Relaxed point defects in NaAsCs2 (Cmcm)

Each is one defect in a periodic cell, named by the atoms that it adds and removes. Nearby atoms may have rearranged, and its site needn't be the most stable one. Unless it was free, the lattice is the bulk crystal's, which may come from another functional.

Cs in place of one As atom (As11Cs25Na12, charge +4), loosely relaxed in r2SCAN+rVV10:
48
Lattice="11.2301 0 0 0 0 12.9709 5.6151 -13.4784 0" pbc="T T T"
Na 11.217 -9.05 0.018
Cs 9.398 -12.57 1.648
Cs 13.042 -12.514 1.592
Cs 3.4 -6.819 1.622
Cs 7.753 -6.832 1.589
As 11.198 -6.654 1.614
Cs 1.881 -3.267 1.607
Cs 9.384 -3.277 1.624
As 5.634 -2.273 1.616
Cs 5.564 -9.652 1.668
Na 11.216 -9.049 3.224
Na 5.602 -4.491 3.304
Na 11.238 -0.178 3.298
As 5.574 -7.075 4.613
As 11.23 -11.426 4.819
Cs 13.064 -5.657 4.949
As 11.252 -2.369 4.89
Cs 3.765 -1.337 4.915
Cs 7.5 -1.299 4.878
Cs 9.34 -5.677 4.959
Cs 7.654 -10.151 5.185
Cs 14.804 -10.207 5.221
Na 5.628 -4.782 6.392
Na 11.228 -9.1 6.489
Na 0.024 -0.03 6.5
Cs 9.353 -12.504 8.073
Cs 13.09 -12.547 8.123
As 5.654 -11.176 8.1
Cs 3.701 -7.638 8.067
As 11.212 -6.763 8.101
Cs 1.916 -3.327 8.148
Cs 9.363 -3.298 8.084
As 5.653 -2.527 8.089
Cs 7.463 -7.71 8.153
Na 11.232 -9.102 9.718
Na 0.014 -0.015 9.709
Na 5.62 -4.771 9.804
Cs 14.83 -10.151 10.981
Cs 7.655 -10.21 11.069
Cs 9.365 -5.647 11.23
Cs 13.074 -5.693 11.269
As 11.26 -2.345 11.327
Cs 3.782 -1.289 11.296
Cs 7.518 -1.339 11.316
As 11.245 -11.424 11.397
As 5.584 -7.067 11.57
Na 5.598 -4.49 12.891
Na 11.224 -0.146 12.916

Cs in place of one As atom (As11Cs25Na12, charge +3, atomic moments summing to 0.3 μB), relaxed in r2SCAN+rVV10:
48
Lattice="11.2301 0 0 0 0 12.9709 5.6151 -13.4784 0" pbc="T T T"
Na 11.219 -9.044 0.018
Cs 9.405 -12.551 1.618
Cs 13.03 -12.513 1.615
Cs 3.44 -6.769 1.602
Cs 7.759 -6.799 1.614
As 11.214 -6.656 1.613
Cs 1.877 -3.276 1.622
Cs 9.386 -3.298 1.615
As 5.631 -2.28 1.615
Cs 5.576 -9.625 1.653
Na 11.22 -9.045 3.218
Na 5.601 -4.491 3.322
Na 11.221 -0.169 3.282
As 5.588 -7.057 4.658
As 11.218 -11.425 4.82
Cs 13.09 -5.695 4.946
As 11.252 -2.37 4.89
Cs 3.774 -1.314 4.906
Cs 7.496 -1.313 4.892
Cs 9.365 -5.682 4.958
Cs 7.636 -10.176 5.169
Cs 14.817 -10.183 5.21
Na 5.642 -4.762 6.421
Na 11.229 -9.104 6.489
Na 11.236 -0.04 6.496
Cs 9.358 -12.508 8.088
Cs 13.079 -12.532 8.112
As 5.636 -11.195 8.107
Cs 3.72 -7.66 8.106
Cs 7.468 -7.718 8.113
As 11.226 -6.772 8.102
Cs 1.91 -3.341 8.105
Cs 9.369 -3.331 8.107
As 5.652 -2.491 8.1
Na 11.23 -9.105 9.72
Na 11.23 -0.043 9.712
Na 5.636 -4.759 9.782
Cs 14.824 -10.171 11.016
Cs 7.629 -10.196 11.058
Cs 9.358 -5.693 11.241
Cs 13.076 -5.677 11.261
As 11.244 -2.36 11.332
Cs 3.768 -1.302 11.288
Cs 7.491 -1.315 11.316
As 11.222 -11.424 11.393
As 5.589 -7.053 11.54
Na 5.602 -4.484 12.872
Na 11.215 -0.148 12.929

Cs in place of one As atom (As11Cs25Na12, charge +1, atomic moments summing to 0.2 μB), relaxed in r2SCAN+rVV10:
48
Lattice="11.2301 0 0 0 0 12.9709 5.6151 -13.4784 0" pbc="T T T"
Na 11.182 -9.042 0.034
Cs 9.371 -12.453 1.615
Cs 13.016 -12.441 1.63
Cs 5.548 -9.779 1.639
Cs 7.772 -6.975 1.616
Cs 3.489 -6.857 1.598
As 11.25 -6.601 1.619
Cs 1.866 -3.258 1.623
Cs 9.379 -3.271 1.608
As 5.603 -2.275 1.614
Na 11.173 -9.043 3.2
Na 5.643 -4.501 3.306
Na 11.196 -0.221 3.277
As 5.587 -6.986 4.744
As 11.24 -11.416 4.869
Cs 9.375 -5.685 4.944
Cs 13.09 -5.706 4.929
Cs 3.749 -1.284 4.877
Cs 7.518 -1.303 4.882
As 11.246 -2.433 4.969
Cs 7.654 -10.181 5.111
Cs 14.826 -10.182 5.171
Na 5.633 -4.682 6.438
Na 11.23 -9.1 6.494
Na 11.242 -0.038 6.479
Cs 9.347 -12.501 8.094
Cs 13.089 -12.525 8.107
As 5.625 -11.19 8.108
Cs 7.464 -7.755 8.107
Cs 3.725 -7.686 8.104
As 11.224 -6.783 8.11
Cs 1.904 -3.378 8.097
Cs 9.377 -3.362 8.114
As 5.651 -2.399 8.101
Na 11.234 -9.104 9.718
Na 11.234 -0.039 9.728
Na 5.629 -4.681 9.756
Cs 7.633 -10.184 11.13
Cs 14.832 -10.175 11.064
As 11.25 -2.435 11.238
As 11.236 -11.419 11.345
Cs 9.367 -5.684 11.264
Cs 13.078 -5.681 11.28
Cs 3.739 -1.281 11.32
Cs 7.514 -1.272 11.342
As 5.589 -6.979 11.448
Na 5.646 -4.489 12.879
Na 11.189 -0.203 12.922

Na in place of one As atom (As11Cs24Na13, charge -2), relaxed in r2SCAN+rVV10:
48
Lattice="11.2301 0 0 0 0 12.9709 5.6151 -13.4784 0" pbc="T T T"
Na 11.179 -9.035 0.002
Cs 9.357 -12.429 1.615
Cs 13.061 -12.316 1.587
Na 5.768 -11.068 1.564
Cs 3.737 -7.49 1.621
Cs 7.584 -7.318 1.633
As 11.3 -6.693 1.625
Cs 1.831 -3.354 1.601
Cs 9.316 -3.297 1.587
As 5.599 -2.127 1.63
Na 11.169 -9.051 3.22
Na 5.619 -4.378 3.294
Na 11.093 -0.307 3.275
As 11.2 -11.365 4.861
As 5.624 -6.685 4.923
Cs 9.401 -5.667 4.869
Cs 13.111 -5.737 4.881
Cs 3.659 -1.161 4.869
Cs 7.518 -1.146 4.863
As 11.262 -2.496 5.039
Cs 7.552 -10.008 5.111
Cs 14.853 -10.008 5.109
Na 16.816 -13.428 6.414
Na 11.219 -9.075 6.475
Na 5.623 -4.375 6.509
Cs 9.315 -12.346 8.114
Cs 13.109 -12.349 8.119
As 5.573 -11.109 8.093
Cs 3.757 -7.635 8.133
Cs 7.486 -7.625 8.111
As 11.231 -6.777 8.058
Cs 1.921 -3.433 8.067
Cs 9.357 -3.384 8.077
As 5.625 -2.083 8.102
Na 11.247 -9.051 9.708
Na 5.615 -4.385 9.734
Na 5.642 -13.453 9.777
As 11.271 -2.621 11.035
Cs 14.959 -10.083 11.147
Cs 7.634 -10.034 11.09
As 11.256 -11.354 11.327
As 5.61 -6.716 11.344
Cs 13.081 -5.764 11.292
Cs 9.373 -5.696 11.311
Cs 3.665 -1.191 11.343
Cs 7.523 -1.177 11.351
Na 11.202 -0.422 12.793
Na 5.609 -4.379 12.933

Na in place of one As atom (As11Cs24Na13, charge +1, atomic moments summing to 0.2 μB), relaxed in r2SCAN+rVV10:
48
Lattice="11.2301 0 0 0 0 12.9709 5.6151 -13.4784 0" pbc="T T T"
Na 11.21 -9.025 0.01
Cs 9.383 -12.462 1.629
Cs 13.003 -12.395 1.626
Na 5.731 -10.84 1.606
Cs 3.647 -7.483 1.601
Cs 7.604 -7.351 1.602
As 11.26 -6.657 1.607
Cs 1.869 -3.354 1.641
Cs 9.329 -3.34 1.617
As 5.606 -2.193 1.619
Na 11.195 -9.006 3.225
Na 5.597 -4.478 3.257
Na 11.131 -0.321 3.318
As 11.21 -11.349 4.838
As 5.598 -6.841 4.827
Cs 9.37 -5.662 4.898
Cs 13.108 -5.697 4.896
Cs 3.736 -1.238 4.893
Cs 7.505 -1.228 4.883
As 11.262 -2.446 5.046
Cs 7.589 -10.065 5.083
Cs 14.873 -10.08 5.11
Na 11.22 -9.043 6.493
Na 5.624 -4.515 6.452
Na 0.021 -0.002 6.494
Cs 9.35 -12.397 8.089
Cs 13.093 -12.408 8.113
As 5.613 -11.134 8.095
Cs 3.729 -7.606 8.097
Cs 7.471 -7.622 8.083
As 11.224 -6.74 8.118
Cs 1.911 -3.376 8.123
Cs 9.355 -3.346 8.125
As 5.647 -2.213 8.076
Na 5.63 -13.465 9.725
Na 11.255 -9.054 9.725
Na 5.62 -4.482 9.733
Cs 14.904 -10.05 11.081
Cs 7.639 -10.025 11.058
As 11.246 -2.383 11.247
Cs 9.368 -5.655 11.307
Cs 13.1 -5.662 11.334
Cs 3.737 -1.222 11.309
Cs 7.503 -1.219 11.338
As 11.239 -11.371 11.37
As 5.596 -6.802 11.351
Na 5.594 -4.456 12.93
Na 11.162 -0.25 12.969

Na in place of one As atom (As11Cs24Na13, charge -1, atomic moments summing to 0.2 μB), relaxed in r2SCAN+rVV10:
48
Lattice="11.2301 0 0 0 0 12.9709 5.6151 -13.4784 0" pbc="T T T"
Na 11.185 -9.029 0.001
Cs 9.355 -12.432 1.62
Cs 13.047 -12.297 1.612
Na 5.789 -11.016 1.571
Cs 3.729 -7.481 1.612
Cs 7.589 -7.322 1.615
As 11.299 -6.682 1.612
Cs 1.835 -3.354 1.619
Cs 9.311 -3.321 1.589
As 5.601 -2.153 1.619
Na 11.165 -9.028 3.211
Na 5.623 -4.414 3.277
Na 11.091 -0.361 3.291
As 11.2 -11.346 4.845
As 5.616 -6.727 4.898
Cs 9.395 -5.663 4.876
Cs 13.107 -5.723 4.888
Cs 3.677 -1.181 4.875
Cs 7.514 -1.161 4.863
Cs 7.546 -10.019 5.081
Cs 14.872 -10.03 5.087
As 11.256 -2.505 5.073
Na 16.829 -13.452 6.431
Na 11.21 -9.058 6.478
Na 5.633 -4.408 6.495
Cs 13.093 -12.357 8.112
Cs 9.321 -12.346 8.094
As 5.576 -11.12 8.089
Cs 3.75 -7.624 8.119
Cs 7.484 -7.612 8.095
As 11.231 -6.767 8.087
Cs 1.913 -3.417 8.09
Cs 9.351 -3.368 8.093
As 5.625 -2.108 8.095
Na 5.634 -13.473 9.741
Na 11.254 -9.055 9.714
Na 5.626 -4.409 9.724
Cs 14.947 -10.057 11.114
Cs 7.628 -10.017 11.068
As 11.252 -2.543 11.11
As 11.251 -11.358 11.342
As 5.617 -6.737 11.331
Cs 9.382 -5.682 11.298
Cs 13.094 -5.722 11.316
Cs 3.696 -1.184 11.322
Cs 7.527 -1.167 11.352
Na 5.609 -4.414 12.933
Na 11.18 -0.379 12.861

One Na vacancy (As24Cs48Na23, charge -1), relaxed in r2SCAN+rVV10:
95
Lattice="11.2301 -8.9856 0 11.2301 8.9856 0 0 0 19.4563" pbc="T T T"
Na 5.617 -4.494 0
Na 16.842 -4.492 0
Na 11.228 0.002 -0.001
Cs 9.381 5.694 1.484
Cs 13.079 5.695 1.483
Cs 9.357 -3.221 1.649
Cs 13.104 -3.219 1.649
As 5.571 -2.18 1.621
As 16.89 -2.176 1.62
Cs 3.607 1.188 1.601
Cs 7.448 1.164 1.619
Cs 15.015 1.161 1.62
Cs 18.856 1.189 1.6
As 11.229 2.309 1.625
As 11.23 -6.427 1.736
Na 11.222 8.958 2.808
Na 5.636 4.487 3.234
Na 16.836 4.479 3.232
Na 11.229 0.03 3.274
As 11.231 6.752 4.718
Cs 3.698 -1.154 4.821
Cs 18.761 -1.151 4.818
Cs 9.352 3.382 4.795
Cs 13.111 3.385 4.794
Cs 9.361 -5.615 4.859
Cs 13.103 -5.612 4.858
As 11.23 -2.264 4.927
Cs 7.488 -1.166 4.87
Cs 14.974 -1.169 4.867
As 5.624 2.18 4.867
As 16.839 2.177 4.869
Na 11.225 -8.88 6.297
Na 5.628 -4.483 6.479
Na 16.835 -4.481 6.479
Na 11.23 0.056 6.504
As 11.232 -6.68 8.108
Cs 9.355 -3.349 8.115
Cs 13.106 -3.347 8.114
As 5.602 -2.175 8.111
As 16.861 -2.175 8.112
Cs 3.711 1.166 8.087
Cs 7.504 1.182 8.096
Cs 14.959 1.181 8.098
Cs 18.752 1.169 8.092
As 11.229 2.359 8.126
Cs 9.363 5.726 8.071
Cs 13.101 5.726 8.069
Na 5.616 -4.495 9.727
Na 0.017 0.007 9.731
Na 11.231 0.002 9.729
Na 5.617 4.491 9.727
As 11.231 -2.356 11.332
As 5.6 2.174 11.345
As 16.86 2.174 11.345
Cs 9.354 3.349 11.343
Cs 13.106 3.349 11.343
As 11.232 6.686 11.344
Cs 9.361 -5.727 11.387
Cs 13.1 -5.72 11.387
Cs 3.712 -1.171 11.366
Cs 7.503 -1.181 11.359
Cs 14.957 -1.183 11.36
Cs 18.752 -1.166 11.368
Na 11.23 -0.053 12.952
Na 5.627 4.481 12.976
Na 16.833 4.482 12.977
Na 11.225 8.882 13.16
As 11.23 2.266 14.531
As 5.622 -2.178 14.588
As 16.837 -2.181 14.59
Cs 3.698 1.15 14.638
Cs 7.487 1.169 14.589
Cs 14.971 1.166 14.587
Cs 18.763 1.153 14.636
Cs 9.358 5.613 14.598
Cs 13.1 5.615 14.598
As 11.23 -6.751 14.738
Cs 9.349 -3.384 14.663
Cs 13.108 -3.381 14.663
Na 5.626 -4.48 16.225
Na 16.821 -4.489 16.221
Na 11.231 -0.03 16.181
Na 11.237 -8.957 16.649
As 11.229 6.428 17.72
As 11.23 -2.308 17.833
Cs 7.445 -1.161 17.836
Cs 15.012 -1.164 17.838
As 5.569 2.176 17.838
As 16.89 2.178 17.835
Cs 9.355 3.22 17.807
Cs 13.103 3.222 17.808
Cs 3.604 -1.19 17.856
Cs 18.853 -1.189 17.856
Cs 9.381 -5.696 17.974
Cs 13.078 -5.695 17.974

One Cs vacancy (As24Cs47Na24, charge -1), relaxed in r2SCAN+rVV10:
95
Lattice="11.2301 -8.9856 0 11.2301 8.9856 0 0 0 19.4563" pbc="T T T"
Na 5.727 -4.499 0.007
Na 5.645 4.509 0.037
As 11.173 -6.813 1.618
Cs 10.029 -3.361 1.619
As 5.64 -2.184 1.621
As 17.046 -2.147 1.618
Cs 7.55 1.137 1.617
Cs 15 1.134 1.619
Cs 3.754 1.154 1.621
Cs 18.758 1.204 1.619
As 11.28 2.241 1.621
Cs 9.419 5.64 1.62
Cs 13.182 5.62 1.623
Na 5.718 -4.495 3.238
Na 5.642 4.511 3.198
Na 11.319 -0.073 3.261
Na 11.251 8.894 3.252
Cs 13.147 -5.319 4.398
Cs 14.924 -1.273 4.743
Cs 7.518 -1.212 4.826
As 5.623 2.199 4.833
Cs 9.37 -5.664 4.908
Cs 3.748 -1.16 4.868
Cs 18.751 -1.141 4.857
As 16.827 2.182 4.878
Cs 9.36 3.294 4.86
Cs 13.124 3.31 4.88
As 11.274 6.624 4.902
As 11.157 -2.247 5.056
Na 5.596 -4.477 6.486
Na 16.85 -4.477 6.465
Na 0.047 0.026 6.451
Na 11.197 0.094 6.547
Cs 3.671 1.24 8.047
As 11.19 -6.673 8.108
Cs 13.094 -3.398 8.075
As 5.584 -2.166 8.119
As 16.841 -2.175 8.096
Cs 14.932 1.115 8.064
Cs 7.471 1.155 8.089
Cs 18.706 1.175 8.114
Cs 9.353 5.682 8.087
Cs 13.11 5.668 8.115
Cs 9.322 -3.312 8.152
As 11.213 2.374 8.171
Na 16.838 -4.477 9.727
Na 11.23 0.014 9.735
Na 22.432 -0.005 9.719
Na 16.813 4.488 9.726
Cs 9.337 -5.676 11.349
Cs 13.1 -5.648 11.347
As 11.227 -2.31 11.349
Cs 14.935 -1.172 11.348
Cs 18.717 -1.167 11.349
Cs 3.716 -1.119 11.347
As 5.587 2.192 11.347
As 16.838 2.171 11.348
Cs 9.341 3.348 11.349
Cs 13.116 3.344 11.349
As 11.213 6.684 11.345
Cs 7.484 -1.148 11.354
Na 16.846 -4.477 12.967
Na 11.237 0.012 12.966
Na 16.817 4.486 12.973
Na 11.214 8.973 12.983
Cs 9.325 -3.312 14.545
As 11.221 2.373 14.526
As 11.198 -6.676 14.589
Cs 13.098 -3.393 14.623
As 5.59 -2.166 14.576
As 16.842 -2.179 14.604
Cs 14.943 1.118 14.631
Cs 3.685 1.223 14.647
Cs 7.476 1.153 14.611
Cs 18.714 1.176 14.585
Cs 9.359 5.677 14.609
Cs 13.118 5.668 14.573
Na 5.602 -4.474 16.213
Na 16.837 -4.493 16.224
Na 0.058 0.026 16.246
Na 11.208 0.091 16.152
As 11.162 -2.249 17.643
Cs 9.374 -5.665 17.787
Cs 3.753 -1.162 17.829
Cs 18.753 -1.146 17.836
As 16.835 2.182 17.817
Cs 9.362 3.294 17.836
Cs 13.127 3.312 17.815
As 11.281 6.622 17.792
Cs 7.525 -1.214 17.864
As 5.624 2.192 17.866
Cs 14.927 -1.271 17.954
Cs 13.15 -5.332 18.294
Na 11.319 -0.073 19.436
Na 11.246 8.894 19.44

As in place of one Na atom (As25Cs48Na23, charge -2), relaxed in r2SCAN+rVV10:
96
Lattice="11.2301 -8.9856 0 11.2301 8.9856 0 0 0 19.4563" pbc="T T T"
Na 16.808 -4.507 0.007
Na 16.867 4.472 0.01
Cs 9.396 5.772 1.436
Cs 13.056 5.766 1.432
Cs 9.359 -3.169 1.63
Cs 13.096 -3.173 1.64
As 5.545 -2.209 1.641
As 16.909 -2.21 1.644
Cs 3.396 1.103 1.567
Cs 7.334 1.146 1.616
Cs 15.101 1.136 1.615
Cs 19.031 1.099 1.586
As 11.212 2.288 1.58
As 11.221 -6.215 2.014
Na 11.228 8.947 2.598
Na 5.608 4.444 3.237
Na 16.85 4.444 3.235
Na 11.227 0.049 3.274
Cs 9.332 3.412 4.729
Cs 13.102 3.417 4.731
Cs 3.679 -1.171 4.81
Cs 18.776 -1.179 4.821
As 11.226 6.762 4.754
Cs 9.326 -5.49 4.921
Cs 13.111 -5.502 4.919
Cs 7.475 -1.175 4.868
Cs 14.986 -1.19 4.864
As 16.798 2.148 4.885
As 5.638 2.151 4.891
As 11.235 -2.176 4.992
Na 11.222 -8.752 6.139
Na 11.232 0.16 6.504
Na 5.6 4.478 6.488
Na 16.818 4.477 6.483
Cs 9.361 5.701 8.027
Cs 13.09 5.708 8.023
As 11.217 -6.656 8.124
Cs 9.347 -3.308 8.136
Cs 13.102 -3.312 8.134
As 5.605 -2.198 8.114
As 16.846 -2.198 8.119
Cs 14.938 1.135 8.097
Cs 3.707 1.152 8.071
Cs 7.505 1.15 8.092
Cs 18.739 1.158 8.067
As 11.219 2.39 8.174
Na 11.228 8.944 9.624
Na 11.227 -0.017 9.722
Na 5.617 4.465 9.727
Na 16.837 4.465 9.726
Cs 3.717 -1.163 11.333
Cs 18.739 -1.155 11.327
As 5.604 2.15 11.344
As 16.836 2.151 11.346
Cs 9.341 3.335 11.306
Cs 13.104 3.335 11.3
As 11.231 6.637 11.276
Cs 9.351 -5.7 11.365
Cs 13.092 -5.699 11.359
As 11.226 -2.347 11.355
Cs 7.501 -1.193 11.368
Cs 14.95 -1.209 11.371
Na 11.211 -0.057 12.976
Na 5.612 4.459 12.97
Na 16.845 4.46 12.974
Na 11.225 8.869 13.006
Cs 9.338 5.598 14.536
Cs 13.119 5.589 14.535
As 11.224 -6.768 14.563
As 5.596 -2.189 14.556
As 16.861 -2.192 14.555
Cs 3.697 1.142 14.627
Cs 7.478 1.144 14.594
Cs 14.964 1.135 14.596
Cs 18.75 1.139 14.628
As 11.215 2.274 14.557
Cs 9.343 -3.486 14.741
Cs 13.117 -3.482 14.727
Na 5.618 -4.465 16.237
Na 16.841 -4.471 16.229
Na 11.228 -0.046 16.183
Na 11.231 -8.959 16.408
As 11.226 6.394 17.637
As 11.237 -2.342 17.81
Cs 7.343 -1.183 17.841
Cs 15.122 -1.196 17.846
As 5.541 2.181 17.822
As 16.897 2.175 17.822
Cs 9.322 3.187 17.843
Cs 13.118 3.189 17.839
Cs 3.449 -1.183 17.904
Cs 19.007 -1.182 17.911
Cs 9.429 -5.994 18.083
Cs 13.027 -5.957 18.068
As 11.228 8.492 19.167
Na 11.228 -0.04 19.447
